Relaxed point defects in MgAl2C2 (P-3m1)

Each is one defect in a periodic cell, named by the atoms that it adds and removes. Nearby atoms may have rearranged, and its site needn't be the most stable one. Unless it was free, the lattice is the bulk crystal's, which may come from another functional.

N in place of one C atom (Al36C35Mg18N, charge -1), loosely relaxed in r2SCAN:
90
Lattice="10.1193 0 0 5.0597 8.7636 0 0 0 11.5695" pbc="T T T"
Mg 6.746 0.018 0.02
Mg 5.065 2.908 0.045
Mg 8.451 2.927 0.024
Mg 10.095 5.822 0.015
Mg 6.762 5.852 0.047
Mg 13.486 5.854 0.026
C 1.787 0.917 1.153
C 10.111 3.891 1.51
C 5.083 0.981 1.592
C 8.48 1.008 1.576
C 3.375 3.879 1.581
C 6.753 3.902 1.591
C 5.081 6.833 1.584
C 8.444 6.814 1.586
C 11.832 6.818 1.59
Al 10.293 1.887 1.815
Al 3.306 1.883 2.016
Al 11.785 4.842 2.043
Al 5.056 4.871 2.049
Al 10.126 7.787 2.04
Al 6.768 7.885 2.018
Al 6.778 1.944 2.062
Al 8.458 4.854 2.058
Al 13.512 7.824 2.051
Al 5.049 0.978 3.746
Al 3.355 3.868 3.747
Al 8.42 6.83 3.746
Al 8.578 1.055 3.775
Al 10.142 3.694 3.76
Al 6.749 3.899 3.766
Al 5.075 6.844 3.753
Al 11.812 6.813 3.754
Al 1.431 1.149 3.855
C 3.302 1.923 4.211
C 6.776 1.945 4.227
C 8.452 4.837 4.217
C 11.777 4.825 4.218
C 5.047 4.872 4.228
C 10.117 7.784 4.212
C 13.507 7.826 4.225
C 6.723 7.87 4.209
N 9.99 1.984 4.864
Mg 3.307 0.035 5.731
Mg 10.104 5.801 5.736
Mg 6.766 0.02 5.754
Mg 5.058 2.917 5.795
Mg 3.391 5.832 5.79
Mg 6.747 5.847 5.801
Mg 8.386 2.938 5.877
Mg 11.79 2.976 5.909
Mg 15.123 8.747 5.896
C 5.061 0.981 7.342
C 3.368 3.906 7.35
C 8.427 6.814 7.339
C 1.689 0.975 7.378
C 8.411 0.956 7.416
C 6.752 3.89 7.365
C 10.126 3.919 7.405
C 5.05 6.818 7.351
C 11.801 6.823 7.364
Al 3.375 1.94 7.828
Al 6.735 1.932 7.839
Al 10.105 1.947 7.817
Al 5.062 4.863 7.815
Al 8.437 4.876 7.834
Al 11.799 4.894 7.843
Al 6.748 7.788 7.827
Al 10.108 7.792 7.784
Al 13.467 7.778 7.848
Al 5.062 0.979 9.542
Al 3.393 3.905 9.53
Al 10.122 3.891 9.547
Al 5.062 6.796 9.535
Al 8.428 6.809 9.535
Al 1.692 0.97 9.553
Al 8.432 0.973 9.556
Al 6.75 3.893 9.563
Al 11.794 6.823 9.567
C 6.739 1.942 10.029
C 10.113 1.943 9.984
C 3.387 1.961 9.962
C 5.063 4.861 10.003
C 8.432 4.866 10.008
C 11.814 4.865 10.017
C 6.738 7.761 9.956
C 10.103 7.791 10.009
C 13.494 7.773 10.027
Mg 1.771 2.918 11.491
Mg 5.112 8.704 11.508
Mg 8.455 8.739 11.528

N in place of one C atom (Al72C71Mg36N, charge +1), relaxed in r2SCAN:
180
Lattice="10.1193 -5.8424 -5.7847 0 11.6848 -5.7847 10.1193 5.8424 5.7847" pbc="T T T"
C 10.12 3.891 -10.009
C 8.436 6.819 -9.996
C 11.803 6.819 -9.996
Al 8.441 4.869 -9.552
Al 11.8 4.869 -9.551
Al 6.75 7.797 -9.551
Al 10.12 7.79 -9.636
Al 13.49 7.796 -9.551
Al 10.12 1.943 -9.546
Al 10.119 3.89 -7.822
Al 8.447 6.824 -7.84
Al 11.79 6.825 -7.841
N 10.118 7.788 -7.526
C 10.119 1.946 -7.347
C 8.453 4.892 -7.347
C 11.785 4.893 -7.347
C 6.777 7.794 -7.346
C 13.46 7.794 -7.346
Mg 10.119 0.004 -5.791
Mg 5.067 2.924 -5.784
Mg 8.431 2.906 -5.779
Mg 11.809 2.907 -5.779
Mg 15.172 2.924 -5.784
Mg 3.38 5.847 -5.784
Mg 6.76 5.85 -5.784
Mg 16.859 5.847 -5.783
Mg 13.479 5.85 -5.783
Mg 5.046 8.769 -5.779
Mg 15.193 8.769 -5.779
Mg 10.12 11.669 -5.783
Mg 10.12 5.728 -5.735
Mg 8.333 8.821 -5.735
Mg 11.906 8.822 -5.735
C 8.435 6.818 -4.252
C 11.805 6.818 -4.252
C 10.12 9.737 -4.251
C 10.12 -1.95 -4.211
C 6.743 -1.944 -4.225
C 13.498 -1.944 -4.225
C 5.061 0.976 -4.222
C 8.436 0.969 -4.216
C 11.804 0.968 -4.216
C 15.179 0.976 -4.223
C 3.375 3.897 -4.225
C 6.747 3.891 -4.22
C 10.12 3.893 -4.219
C 13.494 3.891 -4.22
C 16.865 3.897 -4.225
C 1.688 6.817 -4.222
C 5.056 6.819 -4.221
C 15.185 6.819 -4.22
C 18.552 6.817 -4.223
C 3.369 9.743 -4.216
C 6.745 9.74 -4.219
C 13.496 9.74 -4.219
C 16.871 9.743 -4.216
C 5.054 12.661 -4.216
C 8.429 12.663 -4.22
C 11.811 12.663 -4.22
C 15.187 12.661 -4.216
Al 5.056 -0.971 -3.761
Al 8.43 -0.979 -3.766
Al 11.81 -0.979 -3.767
Al 15.184 -0.971 -3.761
Al 3.374 1.948 -3.763
Al 6.749 1.943 -3.753
Al 10.12 1.943 -3.751
Al 13.491 1.943 -3.754
Al 16.866 1.948 -3.763
Al 1.687 4.869 -3.762
Al 5.063 4.871 -3.76
Al 15.177 4.871 -3.759
Al 18.553 4.869 -3.762
Al 3.37 7.795 -3.754
Al 10.12 7.791 -3.786
Al 16.87 7.795 -3.754
Al 5.056 10.714 -3.751
Al 15.184 10.714 -3.751
Al 6.741 13.633 -3.754
Al 10.12 13.629 -3.759
Al 13.5 13.634 -3.754
Al 8.425 4.865 -3.75
Al 11.815 4.865 -3.75
Al 6.739 7.785 -3.75
Al 13.501 7.785 -3.75
Al 8.434 10.721 -3.749
Al 11.806 10.722 -3.749
Al 10.119 -1.966 -2.056
Al 6.742 -1.947 -2.037
Al 13.495 -1.947 -2.037
Al 5.057 0.972 -2.03
Al 8.434 0.96 -2.025
Al 11.803 0.96 -2.025
Al 15.181 0.972 -2.03
Al 3.377 3.897 -2.037
Al 6.745 3.89 -2.027
Al 10.119 3.889 -2.026
Al 13.493 3.891 -2.027
Al 16.861 3.897 -2.037
Al 1.684 6.813 -2.03
Al 5.055 6.817 -2.027
Al 8.436 6.818 -2.033
Al 11.801 6.818 -2.033
Al 15.182 6.817 -2.027
Al 18.554 6.814 -2.03
Al 3.362 9.745 -2.025
Al 6.74 9.74 -2.026
Al 10.119 9.732 -2.033
Al 13.497 9.74 -2.026
Al 16.875 9.745 -2.025
Al 5.047 12.663 -2.025
Al 8.429 12.661 -2.027
Al 11.809 12.661 -2.027
Al 15.191 12.663 -2.025
C 5.06 -0.975 -1.563
C 8.444 -1.005 -1.562
C 11.794 -1.005 -1.562
C 15.177 -0.976 -1.563
C 3.371 1.949 -1.565
C 6.747 1.938 -1.563
C 10.119 1.937 -1.564
C 13.491 1.938 -1.563
C 16.866 1.948 -1.565
C 1.687 4.865 -1.565
C 5.06 4.868 -1.566
C 8.433 4.869 -1.574
C 11.805 4.869 -1.574
C 15.178 4.868 -1.565
C 18.55 4.865 -1.565
C 3.366 7.793 -1.563
C 6.747 7.788 -1.574
C 10.119 7.789 -1.581
C 13.491 7.788 -1.574
C 16.872 7.793 -1.563
C 5.05 10.715 -1.564
C 8.433 10.709 -1.574
C 11.805 10.709 -1.574
C 15.187 10.715 -1.564
C 6.738 13.634 -1.563
C 10.119 13.631 -1.565
C 13.499 13.635 -1.563
Mg 3.377 -0.003 -0.007
Mg 6.735 0.009 0.006
Mg 13.504 0.009 0.006
Mg 16.862 -0.003 -0.007
Mg 1.707 2.933 -0.031
Mg 5.06 2.923 -0.002
Mg 8.432 2.913 0.001
Mg 11.807 2.913 0.001
Mg 15.179 2.923 -0.001
Mg 18.531 2.933 -0.031
Mg 3.375 5.842 -0.002
Mg 6.747 5.844 -0.005
Mg 10.119 5.841 -0.001
Mg 13.491 5.844 -0.005
Mg 16.864 5.842 -0.001
Mg 8.431 8.764 -0.001
Mg 11.808 8.764 -0.001
Mg 10.12 11.683 -0.005
Mg 8.435 14.605 -0.002
Mg 11.805 14.606 -0.001
C 6.748 3.895 1.562
C 10.12 3.894 1.56
C 13.493 3.895 1.562
C 8.434 6.817 1.56
C 11.807 6.817 1.56
C 10.12 9.738 1.56
Al 8.434 4.869 2.022
Al 11.807 4.869 2.022
Al 10.12 7.79 2.023
Al 10.119 3.889 3.747
Al 8.433 6.815 3.75
Al 11.805 6.816 3.75
Al 6.746 3.897 3.754
Al 13.492 3.897 3.754
Al 10.119 9.736 3.75
C 8.435 4.867 4.219
C 11.803 4.867 4.219
C 10.119 7.788 4.219
Mg 10.119 5.818 5.753
